Relaxed surfaces of Ag3SbSe4 (I-42m)

Miller indices refer to the conventional cell with roughly a = 6.1 Å, c = 12.1 Å. A slab's termination, or an adsorbate's site, needn't be the most stable one. Unless it was free, the lattice is the bulk crystal's, which may come from another functional.

A (001) slab (9 Ag, 3 Sb and 12 Se atoms), relaxed in r2SCAN+rVV10:
24
Lattice="6.0398 0 0 0 6.0398 0 0 0 32.2469" pbc="T T F"
Ag 0 3.02 8.546
Se 1.851 1.401 8.648
Se 4.189 4.639 8.648
Ag 0 0 10.02
Sb 3.02 3.02 10.204
Se 4.556 1.606 11.642
Se 1.483 4.434 11.642
Ag 3.02 0 12.997
Ag 0 3.02 13.298
Se 1.503 1.409 14.653
Se 4.537 4.63 14.653
Sb 0 0 16.123
Ag 3.02 3.02 16.123
Se 4.537 1.409 17.594
Se 1.503 4.63 17.594
Ag 0 3.02 18.949
Ag 3.02 0 19.249
Se 1.483 1.606 20.605
Se 4.556 4.434 20.605
Sb 3.02 3.02 22.043
Ag 0 0 22.227
Se 4.189 1.401 23.599
Se 1.851 4.639 23.599
Ag 0 3.02 23.701

A (001) slab (9 Ag, 3 Sb and 12 Se atoms), relaxed in r2SCAN+rVV10 with the first 12 atoms held:
24
Lattice="6.0398 0 0 0 6.0398 0 0 0 30.7772" pbc="T T F"
Se 1.458 1.458 11.679
Se 4.582 4.582 11.679
Sb 0 0 13.149
Ag 3.02 3.02 13.149
Se 4.582 1.458 14.619
Se 1.458 4.582 14.619
Ag 3.02 0 16.123
Ag 0 3.02 16.123
Se 1.562 1.562 17.628
Se 4.478 4.478 17.628
Ag 0 0 19.098
Sb 3.02 3.02 19.098
Sb 3.02 3.02 6.897
Ag 0 0 8.168
Se 4.314 1.726 8.663
Se 1.726 4.314 8.663
Ag 3.02 0 10.176
Ag 0 3.02 10.176
Se 4.455 1.585 20.578
Se 1.585 4.455 20.578
Ag 3.02 0 22.169
Ag 0 3.02 22.169
Se 0.828 0.828 23.312
Se 5.211 5.211 23.312

A (101) slab (18 Ag, 6 Sb and 24 Se atoms), relaxed in r2SCAN+rVV10:
48
Lattice="6.0398 0 0 0 13.3432 0 0 0 30.5568" pbc="T T F"
Se 5.003 4.323 7.865
Se 1.773 11.29 8.041
Ag 0.018 12.933 8.642
Se 1.543 7.187 8.904
Se 4.069 0.897 9.356
Ag 3.22 3.588 9.413
Ag 0.392 9.476 9.355
Sb 0.062 5.373 9.811
Sb 3.058 12.004 10.096
Se 4.341 9.905 10.747
Se 1.321 3.5 11.018
Ag 6.006 1.202 11.12
Ag 2.336 8.14 11.175
Se 4.51 6.381 11.546
Se 1.492 12.604 12.003
Ag 3.425 4.231 12.647
Ag 0.213 10.354 12.577
Se 4.638 1.963 13.328
Se 1.42 8.257 13.561
Ag 5.578 6.089 13.825
Ag 2.997 0.048 14.067
Se 4.442 11.194 14.495
Se 1.505 4.577 14.625
Sb 3.078 9.205 15.246
Sb 0.058 2.608 15.311
Se 4.525 7.236 15.931
Se 1.422 0.619 16.062
Ag 6.017 11.765 16.49
Ag 2.558 5.724 16.732
Se 4.44 3.556 16.996
Se 1.618 9.85 17.229
Ag 0.405 7.582 17.91
Ag 3.233 1.459 17.98
Se 4.512 12.552 18.553
Se 1.49 5.432 19.011
Ag 5.356 3.673 19.382
Ag 2.986 10.611 19.437
Se 4.341 8.313 19.539
Se 1.321 1.908 19.81
Sb 0.038 13.152 20.46
Sb 3.082 6.44 20.746
Ag 0.2 8.225 21.144
Ag 3.412 2.337 21.201
Se 1.049 10.916 21.201
Se 4.562 4.626 21.653
Ag 3.038 12.224 21.914
Se 4.793 0.523 22.516
Se 1.983 7.49 22.692

A (103) slab (24 Ag, 8 Sb and 32 Se atoms), relaxed in r2SCAN+rVV10 with the first 22 atoms held:
64
Lattice="6.0398 0 0 0 21.6765 0 0 0 27.6606" pbc="T T F"
Se 1.562 4.418 11.802
Se 4.582 15.256 11.802
Ag 0 6.531 12.173
Ag 3.02 17.369 12.173
Se 1.562 8.643 12.544
Se 4.582 19.481 12.544
Ag 0 10.688 13.002
Ag 3.02 21.526 13.002
Se 4.478 1.981 13.402
Se 1.458 12.819 13.402
Sb 3.02 4.006 13.83
Sb 0 14.845 13.83
Se 4.478 6.031 14.259
Se 1.458 16.87 14.259
Ag 3.02 8.163 14.659
Ag 0 19.002 14.659
Se 4.582 10.208 15.117
Se 1.562 21.046 15.117
Ag 0 1.482 15.488
Ag 3.02 12.32 15.488
Se 1.562 3.594 15.859
Se 4.582 14.433 15.859
Se 0.854 5.256 7.645
Se 4.022 15.376 8.102
Sb 0.475 2.938 8.495
Se 4.705 20.095 8.519
Se 1.825 9.766 8.586
Se 2.093 14.037 8.582
Ag 0.673 7.496 8.994
Ag 3.688 17.738 8.965
Se 4.064 2.84 9.188
Ag 2.758 5.219 9.428
Ag 3.415 0.303 9.715
Ag 0.1 15.186 9.717
Se 4.427 7.087 10.149
Ag 0.419 11.314 10.065
Se 1.328 17.638 10.163
Sb 3.149 9.237 10.648
Sb 0.077 19.777 10.553
Se 1.238 0.322 11.081
Ag 2.206 13.578 11.057
Ag 5.747 2.653 11.213
Se 4.207 11.471 11.241
Se 1.187 7.38 16.42
Ag 2.727 16.198 16.448
Ag 5.226 5.273 16.603
Se 4.258 18.529 16.58
Sb 0.129 9.614 17.012
Sb 3.096 20.75 17.107
Se 4.348 1.213 17.498
Se 1.408 11.763 17.512
Ag 3.439 7.536 17.596
Ag 3.12 3.665 17.944
Ag 0.395 18.547 17.946
Ag 5.778 13.632 18.232
Se 1.044 16.011 18.473
Ag 0.668 1.113 18.696
Ag 3.693 11.355 18.667
Se 5.113 4.814 19.078
Se 4.845 9.085 19.075
Se 1.685 20.432 19.142
Sb 3.494 15.913 19.166
Se 1.002 3.475 19.559
Se 3.874 13.594 20.016

A (110) slab (9 Ag, 3 Sb and 12 Se atoms), relaxed in r2SCAN+rVV10:
24
Lattice="7.3232 0 0 -2.3419 6.9387 0 0 0 27.2123" pbc="T T F"
Se 1.4 4.165 7.226
Ag -0.787 4.029 8.311
Se 2.768 0.822 9.01
Sb 2.445 3.34 9.298
Se 4.559 4.712 9.57
Ag 0.534 0.439 10.112
Ag 6.016 3.358 11.27
Ag 0.884 6.63 11.315
Se 1.238 4.026 11.44
Se 5.826 0.742 11.615
Se 2.309 0.66 13.606
Ag 2.631 3.349 13.606
Se 5.046 4.348 13.606
Sb 4.843 6.869 13.606
Se 5.826 0.742 15.597
Se 1.238 4.026 15.773
Ag 6.016 3.358 15.942
Ag 0.884 6.63 15.897
Ag 0.534 0.439 17.101
Se 4.559 4.712 17.642
Sb 2.445 3.34 17.914
Se 2.768 0.822 18.203
Ag -0.787 4.029 18.901
Se 1.4 4.165 19.986
